Relaxed surfaces of PbW2Re2O12 (Fmmm)

Miller indices refer to the conventional cell with roughly a = 10.8 Å, b = 10.8 Å, c = 7.7 Å. A slab's termination, or an adsorbate's site, needn't be the most stable one. Unless it was free, the lattice is the bulk crystal's, which may come from another functional.

A (100) slab (24 O, 2 Pb, 4 Re and 4 W atoms), relaxed in r2SCAN with the first 17 atoms held:
34
Lattice="6.6267 0 0 2.2158 6.2453 0 0 0 24.2376" pbc="T T F"
O 4.436 0.77 10.057
O 6.633 2.322 10.057
O 2.209 3.923 10.057
O 4.406 5.475 10.057
O 0 0 11.407
W 5.524 1.561 11.426
O 4.421 3.123 11.444
W 3.318 4.684 11.426
O 4.415 0.801 12.794
O 6.612 2.352 12.794
O 2.231 3.893 12.794
O 4.428 5.444 12.794
Re 3.313 0 14.137
O 2.217 1.566 14.137
Re 1.108 3.123 14.137
Pb 4.421 3.123 14.137
O 6.625 4.679 14.137
O 4.442 0.639 7.446
O 6.755 2.273 7.446
O 2.088 3.972 7.446
O 4.401 5.606 7.446
Pb 0 0 8.385
Re 3.313 0 8.602
Re 1.108 3.123 8.602
O 2.257 1.594 8.776
O 6.585 4.651 8.776
O 4.374 0.732 15.646
O 6.69 2.368 15.646
O 2.152 3.877 15.646
O 4.469 5.513 15.646
W 5.541 1.538 16.738
W 3.302 4.708 16.738
O 4.421 3.123 17.11
O 0 0 17.222

A (010) slab (24 O, 2 Pb, 4 Re and 4 W atoms), relaxed in r2SCAN with the first 13 atoms held:
34
Lattice="6.6357 0 0 2.2308 6.2495 0 0 0 25.5655" pbc="T T F"
O 0 0 11.413
Re 5.535 1.562 11.421
O 4.433 3.125 11.429
Re 3.332 4.687 11.421
O 4.426 0.804 12.783
O 6.622 2.352 12.783
O 2.245 3.898 12.783
O 4.441 5.446 12.783
W 3.318 0 14.127
O 2.232 1.573 14.127
W 1.115 3.125 14.127
Pb 4.433 3.125 14.127
O 6.635 4.677 14.127
Pb 7.691 5.421 6.577
O 7.741 3.266 7.024
O 5.678 6.192 7.024
O 2.106 1.484 8.696
O 6.846 4.826 8.806
W 3.295 0.031 8.88
W 1.137 3.093 8.88
O 6.54 2.353 9.935
O 4.415 5.368 9.935
O 4.401 0.894 9.98
O 2.321 3.845 9.98
O 4.404 0.749 15.558
O 6.684 2.355 15.56
O 2.186 3.896 15.558
O 4.465 5.503 15.56
O 4.434 3.125 16.592
O 0.001 0 16.784
Re 5.56 1.527 16.785
Re 3.307 4.724 16.785
O 5.48 1.637 18.464
O 3.384 4.611 18.464

A (120) slab (60 O, 5 Pb, 10 Re and 10 W atoms), relaxed in r2SCAN with the first 30 atoms held:
85
Lattice="7.6459 0 0 3.823 12.1232 0 0 0 26.833" pbc="T T F"
Re 1.911 6.042 11.595
O 3.823 6.045 11.602
Re 5.734 6.042 11.595
O 7.646 6.038 11.588
Pb 7.646 12.103 11.595
O 1.93 1.783 12.198
O 5.716 1.783 12.198
O 5.716 7.852 12.213
O 9.576 7.852 12.213
O 3.823 9.66 12.814
W 5.734 9.677 12.806
O 7.646 9.693 12.797
W 9.557 9.677 12.806
O 1.93 5.447 13.413
O 5.716 5.447 13.413
O 5.753 11.501 13.398
O 9.539 11.501 13.398
Re 1.911 1.189 14.016
O 3.823 1.185 14.009
Re 5.734 1.189 14.016
O 7.646 1.192 14.024
Pb 3.823 7.25 14.016
O 1.893 2.999 14.635
O 5.753 2.999 14.635
O 5.716 9.053 14.62
O 9.576 9.053 14.62
W 1.911 4.824 15.227
O 3.823 4.84 15.219
W 5.734 4.824 15.227
O 7.646 4.807 15.235
O 5.784 6.818 6.868
O 9.508 6.818 6.868
O 5.736 9.647 7.943
O 9.555 9.647 7.943
Pb 7.646 4.494 8.002
W 5.734 7.735 8.3
W 9.559 7.735 8.3
O 3.823 7.922 8.516
O 7.646 7.94 8.544
O 1.623 3.116 8.629
O 6.023 3.116 8.629
O 3.823 10.971 9.187
O 7.646 10.982 9.222
Re 5.696 10.961 9.264
Re 9.596 10.961 9.264
O 1.9 0.617 9.663
O 5.746 0.617 9.663
O 5.755 6.518 9.691
O 9.537 6.519 9.691
O 3.823 2.412 10.299
W 1.879 2.544 10.348
W 5.768 2.544 10.348
O 7.646 2.422 10.559
O 5.714 10.24 10.921
O 9.578 10.24 10.921
O 1.931 4.239 11.037
O 5.715 4.239 11.038
O 5.727 6.632 15.849
O 9.565 6.632 15.849
O 1.832 0.682 15.903
O 5.814 0.683 15.904
O 7.646 8.489 16.226
Pb 7.646 2.172 16.378
O 3.823 8.386 16.461
Re 5.783 8.433 16.464
Re 9.509 8.433 16.464
O 5.712 10.323 16.79
O 9.581 10.323 16.79
O 1.89 4.401 17.164
O 5.755 4.4 17.164
O 3.823 0.036 17.494
W 5.785 11.854 17.728
W 9.508 11.854 17.728
O 3.823 12.084 17.811
O 6.021 8.166 18.179
O 9.271 8.166 18.179
Re 1.93 3.195 18.533
O 3.823 3.242 18.483
Re 5.716 3.195 18.533
O 7.646 3.329 18.73
O 1.937 1.468 18.93
O 5.708 1.468 18.93
O 6.096 10.949 19.242
O 9.196 10.949 19.242
Pb 7.646 9.311 19.737

A (131) slab (48 O, 4 Pb, 8 Re and 8 W atoms), relaxed in r2SCAN with the first 21 atoms held:
68
Lattice="6.6357 0 0 0.0284 10.8248 0 0 0 27.2501" pbc="T T F"
O 2.239 6.75 12.042
O 2.245 1.341 12.064
O 2.231 4.063 12.054
O 2.26 9.48 12.066
W 1.115 -0.001 12.842
Pb 4.433 -0.001 12.842
O 4.441 2.682 12.838
Re 1.13 5.412 12.842
O 4.454 8.142 12.846
O 6.635 1.343 13.618
O 0.021 4.074 13.642
O 0.028 6.761 13.63
O 6.65 9.482 13.62
W 5.549 2.706 14.405
O 2.217 5.415 14.416
Re 5.563 8.118 14.405
O 2.273 10.821 14.393
O 4.441 1.337 15.167
O 4.462 4.068 15.191
O 4.475 6.753 15.189
O 4.462 9.475 15.179
O 1.393 8.28 6.746
O 1.566 2.565 6.768
O 4.372 0.02 8.247
O 4.366 5.436 8.294
W 1.015 2.604 8.381
Re 1.013 8.228 8.391
O 0.069 4.115 8.695
O 6.623 1.226 8.789
O 0.079 6.736 8.789
O 6.497 9.441 8.937
O 2.387 8.11 9.538
O 2.387 2.764 9.56
Pb 2.384 5.389 9.601
W 5.484 5.403 9.696
Re 5.354 10.818 9.65
O 4.484 4.081 10.541
O 4.489 6.768 10.536
O 4.429 1.369 10.558
O 4.39 9.502 10.597
O 0.107 5.406 11.2
O 6.626 10.823 11.278
Re 3.353 2.721 11.358
W 3.38 8.097 11.385
Pb 0.058 5.43 15.792
Re 3.262 0.011 15.874
W 3.346 5.404 15.909
O 0.019 2.8 16.039
O 0.033 8.004 16.056
O 2.178 1.347 16.577
O 2.13 9.485 16.592
O 2.305 4.045 16.803
O 2.312 6.776 16.881
Re 1.294 2.645 17.527
W 1.314 8.186 17.529
O 4.534 5.393 17.621
O 4.088 10.818 17.723
O 6.554 1.312 18.338
O 6.44 9.331 18.423
O 0.201 3.988 18.524
O 0.188 6.767 18.601
W 5.52 10.796 18.759
Re 5.775 5.362 18.923
O 2.196 2.182 19.022
O 2.21 8.702 19.038
Pb 2.389 0.001 20.015
O 4.759 0.025 20.388
O 5.156 5.287 20.505
